Relaxed structures: amorphous La74Zr26 oxide

A learned potential made each cell by melting and quenching, and DFT then relaxed it at 0 K.

A cell of the glass, with its volume free (La28O62Zr10), relaxed in r2SCAN+rVV10:
100
Lattice="11.6178 0 0 0 11.6178 0 0 0 11.6178" pbc="T T T"
La 8.161 1.504 0.449
La 5.629 4.979 0.37
O 5.634 0.598 0.495
O 9.845 11.317 0.471
La 3.355 10.818 0.591
O 9.947 3.002 0.665
O 3.387 6.021 0.914
La 1.093 7.152 0.92
La 6.828 10.021 1.032
O 11 5.547 1.316
La 9.009 6.925 1.338
La 2.592 3.225 1.729
O 7.408 5.148 1.906
O 3.372 1.151 2.027
O 10.904 8.256 2.267
La 11.109 10.53 2.276
O 0.595 1.96 2.372
O 7.587 8.38 2.43
O 4.942 4.051 2.532
O 7.603 0.459 2.561
O 4.749 9.775 2.639
O 1.763 10.541 2.732
La 10.762 3.775 2.878
O 2.16 7.691 3.082
La 5.231 0.647 3.242
Zr 6.741 4.158 3.534
O 1.359 4.995 3.647
La 3.609 5.968 3.557
O 8.615 3.262 3.947
Zr 2.986 9.424 3.899
O 9.814 5.859 4.009
O 10.708 0.037 4.265
La 1.519 0.919 4.301
La 6.435 8.276 4.274
La 11.475 7.357 4.368
O 6.121 2.354 4.572
O 2.77 2.864 4.583
La 8.565 0.946 4.72
O 6.193 5.684 4.684
O 3.668 11.181 4.81
O 4.188 8.154 5.136
O 7.125 10.437 5.127
O 1.453 9.149 5.398
O 11.315 3.277 5.51
Zr 1.531 4.26 5.66
O 9.934 8.799 5.742
O 3.333 5.436 5.819
La 9.323 4.683 5.9
La 4.574 2.9 6.314
O 0.497 5.982 6.389
O 0.963 0.707 6.732
O 6.924 8.115 6.652
Zr 8.311 9.597 6.655
La 11.514 10.265 6.818
La 4.79 10.307 6.861
La 2.35 7.498 7.032
O 9.239 11.505 6.992
La 5.418 6.287 7.149
O 8.559 2.539 7.162
O 4.131 0.888 7.292
O 2.271 3.199 7.34
O 5.968 4.23 7.57
O 8.657 5.798 7.735
La 10.887 2.162 7.774
O 6.816 10.619 7.91
O 4.519 8.409 8.227
Zr 2.396 0.821 8.269
O 0.587 8.385 8.306
O 2.219 10.44 8.352
Zr 7.912 0.726 8.517
O 3.189 6.029 8.638
O 9.076 9.004 8.611
La 10.497 6.829 8.844
O 6.287 1.784 8.936
O 10.91 4.159 9.046
La 7.748 4.098 9.083
O 1.039 1.876 9.343
O 11.093 10.978 9.344
La 6.821 8.566 9.432
La 2.037 4.194 9.552
O 9.254 1.747 9.714
O 6.074 6.286 9.881
Zr 1.004 9.689 9.947
O 3.487 0.668 10.139
O 7.824 11.163 10.296
La 3.92 7.344 10.395
O 0.62 5.991 10.47
Zr 9.585 10.034 10.452
Zr 5.09 1.794 10.588
O 9.197 5.723 10.719
O 11.082 8.644 10.867
O 3.956 3.407 11.06
Zr 10.789 4.555 11.134
O 6.717 3.146 11.19
O 2.326 8.756 11.193
O 5.285 9.177 11.164
La 11.605 1.346 11.317
O 8.29 8.665 11.356
O 1.011 3.491 11.602
O 1.12 11.031 11.598

A cell of the glass, with its volume free (La28O62Zr10), relaxed in r2SCAN+rVV10:
100
Lattice="11.765 0 0 0 11.765 0 0 0 11.765" pbc="T T T"
O 1.679 3.137 0.282
O 9.534 10.692 0.265
O 3.336 0.6 0.393
O 8.013 1.806 0.393
La 1.911 10.36 0.427
O 6.438 8.582 0.601
La 5.611 0.813 0.79
Zr 2.398 4.958 0.895
O 9.695 5.006 0.887
O 0.496 0.375 1.089
O 5.627 3.147 1.329
La 11.225 7.17 1.285
Zr 7.869 9.966 1.369
La 4.411 7.676 1.457
O 6.587 5.862 1.66
O 8.785 8.054 1.818
La 8.145 3.673 2.075
O 2.209 6.61 2.085
O 3.216 9.486 2.146
La 2.03 1.615 2.169
O 0.171 9.334 2.267
O 6.325 11.028 2.365
O 3.027 3.952 2.578
La 10.811 11.351 2.592
O 4.402 1.245 2.88
O 8.737 10.496 3.141
O 9.481 2.089 3.193
Zr 4.783 3.078 3.371
La 7.222 7.222 3.502
O 11.617 6.413 3.593
O 5.06 8.13 3.823
La 1.632 8.47 3.767
La 4.385 10.738 3.863
O 0.634 2.48 4.035
O 6.703 2.97 3.971
O 2.177 11.588 3.994
O 8.335 5.287 4.162
La 1.527 4.747 4.374
La 7.739 0.414 4.515
O 10.615 0.314 4.93
Zr 10.449 2.355 4.934
O 3.663 3.009 5.034
O 2.433 6.662 5.297
O 5.673 0.066 5.419
La 10.21 6.451 5.371
Zr 7.247 4.168 5.629
O 11.083 4.284 5.587
O 0.051 8.448 5.629
La 1.934 1.319 5.745
O 5.541 5.298 5.681
O 8.585 2.42 5.862
O 7.251 7.821 5.864
La 4.688 7.583 6.124
O 2.833 9.164 6.214
La 10.651 10.379 6.514
O 8.239 10.805 6.498
O 1.831 3.856 6.708
Zr 1.448 7.555 6.917
O 8.555 5.02 6.956
O 10.955 2.164 7.195
O 6.323 3.019 7.186
La 4.118 3.986 7.214
Zr 7.59 9.094 7.32
O 0.766 11.625 7.277
O 11.755 6.152 7.371
O 3.41 1.217 7.565
Zr 0.065 4.027 7.591
O 9.605 8.453 7.554
La 5.72 0.625 7.682
O 5.598 9.588 7.678
O 3.129 6.73 7.977
La 2.704 10.534 8.184
La 8.589 2.915 8.316
O 1.084 8.743 8.572
La 9.176 6.403 8.72
Zr 11.598 0.919 8.861
O 10.126 11.252 8.924
O 10.454 4.43 9.117
O 0.862 2.741 9.196
O 7.5 1.073 9.261
O 7.464 8.203 9.272
O 4.402 3.337 9.562
O 4.454 11.49 9.597
O 1.225 11.601 9.917
O 7.623 4.963 10.045
La 10.837 9.341 10.041
La 2.857 1.72 10.144
O 10.147 1.822 10.156
La 2.195 7.164 10.157
La 5.676 9.539 10.172
Zr 8.672 0.512 10.824
O 9.992 7.365 10.792
O 3.624 8.727 11.008
La 5.704 4.299 11.07
La 11.167 3.725 11.218
O 0.72 8.526 11.384
O 7.044 11.024 11.416
O 0.818 5.658 11.581
O 3.857 5.767 11.581
La 7.96 6.777 11.748

A cell of the glass, with its volume free (La28O62Zr10), relaxed in r2SCAN+rVV10:
100
Lattice="11.6173 0 0 0 11.6173 0 0 0 11.6173" pbc="T T T"
O 9.805 7.994 0.099
Zr 6.395 5.821 0.222
La 0.383 8.455 0.304
Zr 8.869 3.727 0.371
La 7.826 8.908 0.792
O 5.475 1.86 0.94
La 3.978 8.757 0.992
O 1.811 10.477 1.127
O 2.137 3.463 1.382
O 7.775 11.187 1.357
O 10.988 3.804 1.477
O 5.152 4.613 1.475
O 8.086 5.497 1.548
O 5.883 7.408 1.498
O 0.356 1.006 1.694
La 3.701 0.673 1.809
O 2.382 7.338 2.041
La 9.513 0.873 2.079
O 8.603 3.002 2.257
O 4.665 10.391 2.372
O 11.568 8.864 2.706
La 3.223 5.197 2.856
Zr 1.006 2.573 2.983
La 6.413 3.147 3.036
Zr 0.968 10.74 3.025
O 7.918 8.816 3.082
La 10.021 4.906 3.33
O 0.695 5.565 3.536
O 5.015 1.457 3.576
La 6.823 6.704 3.592
O 2.039 0.837 3.689
La 6.513 10.848 3.748
Zr 1.281 7.567 3.822
O 8.006 0.979 3.951
O 10.967 2.67 4.04
O 10.938 11.252 4.082
O 5.168 5.015 4.184
O 2.37 3.427 4.313
O 2.004 9.577 4.302
La 9.809 9.196 4.514
O 7.955 4.455 4.729
O 2.864 6.809 4.922
O 8.571 7.087 5.147
O 11.468 7.624 5.286
O 5.818 7.898 5.523
La 3.982 1.676 5.583
La 9.012 2.193 5.558
O 5.028 11.076 5.573
O 10.414 4.678 5.697
O 7.789 9.908 5.775
La 0.992 4.557 6.007
La 3.727 9.194 6.011
La 4.561 5.778 6.316
La 0.396 0.036 6.532
Zr 8.738 5.351 6.508
O 6.397 1.955 6.584
Zr 7.557 8.092 6.654
O 10.556 9.714 6.892
O 9.91 0.831 7.138
O 2.646 0.515 7.189
O 3.823 3.678 7.297
O 6.832 6.026 7.291
Zr 0.068 8.014 7.314
O 1.654 9.308 7.322
O 0.494 2.666 7.43
La 6.636 11.317 7.401
O 9.489 6.976 7.575
O 8.634 3.667 7.707
O 1.009 6.195 7.682
O 3.963 7.351 7.883
O 4.787 10.067 8.171
La 6.277 3.448 8.274
O 7.6 9.096 8.408
La 2.272 2.271 8.776
La 10.08 2.214 9.049
O 0.421 0.014 9.132
La 9.879 10.328 9.111
La 2.743 10.426 9.14
O 8.14 0.373 9.21
O 11.289 8.33 9.33
La 5.631 8.159 9.412
La 2.458 6.43 9.513
O 5.23 2.007 9.622
La 9.699 6.592 9.95
O 2.292 4.176 10.239
O 10.219 4.314 10.521
O 0.36 2.283 10.603
O 4.769 5.906 10.555
O 7.421 7.103 10.647
O 2.752 8.546 10.57
O 2.708 0.662 10.815
O 7.139 4.077 10.907
La 6.733 0.538 11.079
O 0.555 6.146 11.143
O 5.791 9.779 11.134
Zr 0.721 0.394 11.34
La 4.306 3.421 11.296
O 8.985 1.837 11.434
O 10.845 10.677 11.396
Zr 0.585 4.161 11.5

A cell of the glass, with its volume free (La28O62Zr10), relaxed in r2SCAN+rVV10:
100
Lattice="11.6778 0 0 0 11.6778 0 0 0 11.6778" pbc="T T T"
O 1.627 3.399 0.105
O 10.098 4.531 0.071
La 7.782 3.59 0.189
O 2.165 8.16 0.195
La 3.915 9.876 0.335
La 10.075 0.419 0.358
O 8.077 10.988 0.365
O 3.447 0.711 0.473
La 4.156 3.449 0.512
O 11.187 10.132 0.886
O 3.706 5.777 1.093
O 7.925 5.966 1.182
Zr 9.875 6.128 1.448
O 5.784 8.488 1.363
O 0.62 0.893 1.7
O 8.836 1.892 1.718
La 6.798 0.534 1.853
O 5.957 3.774 2.049
O 0.38 5.514 2.161
La 5.844 6.151 2.216
La 0.879 3.261 2.298
La 2.196 7.164 2.329
O 4.846 10.764 2.537
O 2.07 9.626 2.632
Zr 0.402 10.758 2.559
La 3.185 0.727 2.789
O 3.189 2.994 2.764
O 10.453 7.405 3.136
O 9.545 4.871 3.195
Zr 5.948 9.153 3.414
O 7.537 10.441 3.525
O 7.298 7.659 3.699
O 4.128 7.918 3.729
O 10.527 10.936 3.803
O 6.926 1.565 3.968
La 9.05 2.727 4.039
Zr 11.211 5.705 4.195
O 1.476 11.659 4.223
La 9.304 9.02 4.334
La 5.312 3.187 4.402
O 11.598 3.637 4.542
O 5.379 5.437 4.469
O 1.38 6.589 4.715
La 3.209 9.936 4.851
O 4.268 0.607 5.024
O 7.545 3.902 5.331
O 5.535 9.729 5.374
La 7.511 6.252 5.639
La 7.053 11.646 5.702
La 3.753 6.434 5.79
La 11.592 0.04 5.863
O 10.573 5.994 6.074
O 9.064 1.45 6.207
O 8.193 8.673 6.42
O 3.029 2.77 6.499
O 10.83 9.566 6.484
O 2.84 8.562 6.631
Zr 3.837 0.96 6.948
La 0.368 3.781 6.979
O 5.697 6.967 6.978
La 0.55 7.477 7.033
O 2.134 11.268 7.016
O 5.871 1.488 7.115
O 0.069 1.629 7.438
La 7.506 3.218 7.534
O 5.26 4.342 7.516
O 2.339 5.434 7.523
O 7.77 5.511 7.858
La 6.085 9.033 7.903
O 4.519 10.827 8.036
O 7.879 10.959 8.034
Zr 9.338 9.37 8.052
Zr 3.412 3.751 8.29
Zr 2.727 9.874 8.339
La 9.849 1.108 8.652
O 10.568 7.843 8.656
O 10.442 3.996 8.761
Zr 5.839 5.823 8.888
O 3.806 1.785 9.001
O 1.663 8.244 8.962
O 1.55 3.398 9.131
O 7.941 8.267 9.246
La 9.337 6.084 9.543
O 4.779 7.481 9.463
O 10.352 10.583 9.481
O 8.001 2.096 9.641
La 6.061 0.615 9.719
O 4.271 4.697 9.941
O 2.226 10.607 10.139
O 7.083 5.229 10.337
O 0.39 5.944 10.291
La 2.715 6.483 10.364
La 1.883 1.213 10.473
Zr 0.027 3.975 10.46
O 11.201 1.826 10.554
O 5.71 10.17 10.596
La 0.042 8.773 10.691
La 7.558 8.819 11.521
O 9.83 7.55 11.639
O 6.04 1.93 11.66

A cell of the glass, with its volume free (La28O62Zr10), relaxed in r2SCAN+rVV10:
100
Lattice="11.6319 0 0 0 11.6319 0 0 0 11.6319" pbc="T T T"
O 2.8 6.438 0.075
La 9.503 10.311 0.059
La 0.761 5.013 0.262
La 5.476 3.973 0.529
La 2.061 8.767 0.471
Zr 8.009 6.793 0.571
O 3.434 10.773 0.573
O 7.583 2.629 0.808
O 7.471 11.207 0.945
O 0.409 1.018 0.971
La 5.592 9.463 1.131
La 2.879 1.484 1.184
O 2.75 3.853 1.153
O 0.363 7.295 1.293
O 7.358 8.173 1.961
La 9.518 3.798 2.114
O 3.751 8.218 2.088
O 8.361 5.733 2.328
O 10.138 9.678 2.321
O 5.376 5.4 2.392
O 0.04 4.677 2.475
La 3.147 5.907 2.484
O 4.707 2.04 2.596
La 6.789 1.086 2.681
O 1.195 9.703 2.69
Zr 11.524 8.206 2.933
La 11.476 0.084 3.043
O 10.699 2.238 3.417
O 6.002 10.479 3.495
La 8.185 9.522 3.688
O 8.705 0.334 3.779
O 1.903 1.101 3.905
O 1.432 7.245 4.012
La 3.182 9.377 4.029
La 6.887 5.613 4.056
O 8.413 3.56 4.23
La 0.831 3.577 4.293
O 3.188 4.397 4.392
La 3.897 2.229 4.81
O 10.565 8.194 4.839
Zr 9.44 1.782 5.027
O 8.06 7.274 5.225
O 6.085 1.704 5.314
O 10.839 0.362 5.586
O 4.001 7.719 5.559
Zr 0.61 7.435 5.904
O 1.54 9.276 5.884
O 3.867 10.665 5.884
O 10.741 3.187 5.981
O 0.852 5.342 6.006
O 8.152 10.071 6.188
La 9.442 5.038 6.259
La 6.035 11.146 6.265
La 1.411 0.145 6.416
La 3.254 5.481 6.475
O 2.158 2.391 6.682
O 7.228 4.657 6.688
Zr 9.067 8.352 6.658
O 8.376 1.659 6.835
Zr 6.59 2.71 7.142
O 4.759 3.717 7.095
O 10.59 6.962 7.202
Zr 3.583 8.79 7.236
O 2.003 7.402 7.597
O 10.467 9.544 7.685
La 9.622 0.001 7.957
La 0.429 3.427 8
O 5.367 9.555 8.013
O 5.522 1.08 8.14
O 2.392 10.417 8.111
O 4.473 6.91 8.237
O 7.994 7.633 8.308
O 0.09 0.973 8.394
O 9.782 4.598 8.513
O 2.275 4.733 8.722
La 6.373 5.629 8.851
La 0.71 9.099 8.904
La 3.815 2.86 9.119
O 6.972 3.149 9.146
Zr 6.765 9.048 9.422
O 8.16 10.467 9.502
La 10.167 6.673 9.581
Zr 2.972 6.479 9.691
O 3.039 8.639 9.916
La 3.722 11.097 9.874
O 0.774 6.892 10.021
O 4.534 4.885 10.115
O 2.208 1.345 10.304
O 9.615 0.992 10.423
O 11.515 3.145 10.419
La 9.022 3.437 10.4
La 6.912 0.868 10.563
Zr 0.181 1.072 10.57
O 5.765 10.432 10.584
O 0.096 10.502 10.681
O 7.286 5.26 11.041
O 6.444 7.801 10.956
O 4.839 1.844 11.115
O 9.197 8.083 11.182
O 9.893 5.313 11.58
